Relaxed structures from a DFT study of BF adsorbed on Mo(111)

They can include metastable forms and reference structures, such as a clean host or a free molecule. Learned potentials proposed many of the starting structures, and made any amorphous part.

A slab (BFMo84), relaxed in rev-vdW-DF2 with the first 42 atoms held:
86
Lattice="11.7814 0 0 -5.8907 10.203 0 0 0 25" pbc="T T F"
Mo 9.257 0.486 6
Mo 1.683 1.943 6
Mo 5.891 3.401 6
Mo -1.683 4.859 6
Mo 2.525 6.316 6
Mo 6.732 7.774 6
Mo -0.841 9.231 6
Mo 6.732 0.972 6.909
Mo -0.841 2.429 6.909
Mo 3.366 3.887 6.909
Mo 7.574 5.344 6.909
Mo 0 6.802 6.909
Mo 4.208 8.26 6.909
Mo -3.366 9.717 6.909
Mo 0 0 7.818
Mo 4.208 1.458 7.818
Mo 8.415 2.915 7.818
Mo 0.842 4.373 7.818
Mo 5.049 5.83 7.818
Mo -2.525 7.288 7.818
Mo 1.683 8.745 7.818
Mo 9.257 0.486 8.727
Mo 1.683 1.943 8.727
Mo 5.891 3.401 8.727
Mo -1.683 4.859 8.727
Mo 2.525 6.316 8.727
Mo 6.732 7.774 8.727
Mo -0.841 9.231 8.727
Mo 6.732 0.972 9.636
Mo -0.841 2.429 9.636
Mo 3.366 3.887 9.636
Mo 7.574 5.344 9.636
Mo 0 6.802 9.636
Mo 4.208 8.26 9.636
Mo -3.366 9.717 9.636
Mo 0 0 10.545
Mo 4.208 1.458 10.545
Mo 8.415 2.915 10.545
Mo 0.842 4.373 10.545
Mo 5.049 5.83 10.545
Mo -2.525 7.288 10.545
Mo 1.683 8.745 10.545
Mo 9.261 0.485 11.467
Mo 1.683 1.949 11.468
Mo 5.889 3.401 11.468
Mo -1.686 4.857 11.468
Mo 2.525 6.317 11.469
Mo 6.732 7.775 11.467
Mo -0.842 9.233 11.455
Mo 6.738 0.975 12.398
Mo -0.843 2.426 12.405
Mo 3.36 3.886 12.4
Mo 7.571 5.337 12.398
Mo 0.003 6.788 12.401
Mo 4.21 8.258 12.399
Mo -3.379 9.718 12.399
Mo 0.01 0.001 13.295
Mo 4.199 1.464 13.292
Mo 8.402 2.901 13.294
Mo 0.829 4.385 13.295
Mo 5.045 5.83 13.282
Mo -2.537 7.282 13.288
Mo 1.685 8.743 13.289
Mo -0.846 9.227 14.221
Mo 9.266 0.479 14.306
Mo 1.674 1.958 14.309
Mo 5.883 3.404 14.308
Mo -1.698 4.847 14.305
Mo 2.523 6.314 14.313
Mo 6.723 7.772 14.306
Mo 6.724 0.96 15.039
Mo -0.848 2.428 15.03
Mo 3.356 3.896 15.028
Mo 7.564 5.334 15.024
Mo -0.014 6.805 15.04
Mo 4.212 8.258 15.028
Mo -3.363 9.716 15.043
Mo 5.041 5.831 15.738
Mo 0.001 0.002 15.754
Mo 4.186 1.49 15.752
Mo 8.399 2.903 15.752
Mo 0.823 4.379 15.752
Mo -2.562 7.258 15.757
Mo 1.711 8.735 15.754
B -0.88 9.231 16.355
F -0.862 9.226 17.708

A slab (BFMo84), relaxed in rev-vdW-DF2 with the first 42 atoms held:
86
Lattice="11.7814 0 0 -5.8907 10.203 0 0 0 25" pbc="T T F"
Mo 9.257 0.486 6
Mo 1.683 1.943 6
Mo 5.891 3.401 6
Mo -1.683 4.859 6
Mo 2.525 6.316 6
Mo 6.732 7.774 6
Mo -0.841 9.231 6
Mo 6.732 0.972 6.909
Mo -0.841 2.429 6.909
Mo 3.366 3.887 6.909
Mo 7.574 5.344 6.909
Mo 0 6.802 6.909
Mo 4.208 8.26 6.909
Mo -3.366 9.717 6.909
Mo 0 0 7.818
Mo 4.208 1.458 7.818
Mo 8.415 2.915 7.818
Mo 0.842 4.373 7.818
Mo 5.049 5.83 7.818
Mo -2.525 7.288 7.818
Mo 1.683 8.745 7.818
Mo 9.257 0.486 8.727
Mo 1.683 1.943 8.727
Mo 5.891 3.401 8.727
Mo -1.683 4.859 8.727
Mo 2.525 6.316 8.727
Mo 6.732 7.774 8.727
Mo -0.841 9.231 8.727
Mo 6.732 0.972 9.636
Mo -0.841 2.429 9.636
Mo 3.366 3.887 9.636
Mo 7.574 5.344 9.636
Mo 0 6.802 9.636
Mo 4.208 8.26 9.636
Mo -3.366 9.717 9.636
Mo 0 0 10.545
Mo 4.208 1.458 10.545
Mo 8.415 2.915 10.545
Mo 0.842 4.373 10.545
Mo 5.049 5.83 10.545
Mo -2.525 7.288 10.545
Mo 1.683 8.745 10.545
Mo 9.256 0.487 11.456
Mo 1.687 1.943 11.467
Mo 5.891 3.406 11.468
Mo -1.684 4.859 11.468
Mo 2.522 6.315 11.468
Mo 6.733 7.775 11.469
Mo -0.842 9.232 11.467
Mo 6.72 0.972 12.399
Mo -0.836 2.432 12.399
Mo 3.364 3.883 12.405
Mo 7.568 5.344 12.4
Mo -0.002 6.795 12.398
Mo 4.211 8.245 12.401
Mo -3.364 9.715 12.399
Mo 4.218 1.458 13.295
Mo 8.407 2.922 13.292
Mo 0.829 4.359 13.294
Mo 5.037 5.842 13.295
Mo -2.529 7.287 13.282
Mo 1.671 8.739 13.289
Mo -5.888 10.2 13.289
Mo 9.253 0.481 14.223
Mo 1.693 1.936 14.306
Mo 5.881 3.415 14.309
Mo -1.69 4.862 14.308
Mo 2.509 6.304 14.305
Mo 6.731 7.771 14.313
Mo -0.85 9.23 14.306
Mo 6.735 0.971 15.042
Mo -0.849 2.418 15.039
Mo 3.36 3.885 15.03
Mo 7.564 5.353 15.028
Mo -0.01 6.791 15.024
Mo 4.194 8.262 15.04
Mo -3.361 9.715 15.028
Mo -2.532 7.288 15.738
Mo 4.208 1.46 15.754
Mo 8.393 2.948 15.752
Mo 0.826 4.361 15.752
Mo 5.031 5.836 15.752
Mo 1.645 8.715 15.756
Mo -5.861 10.193 15.753
B 9.224 0.488 16.356
F 9.24 0.482 17.709
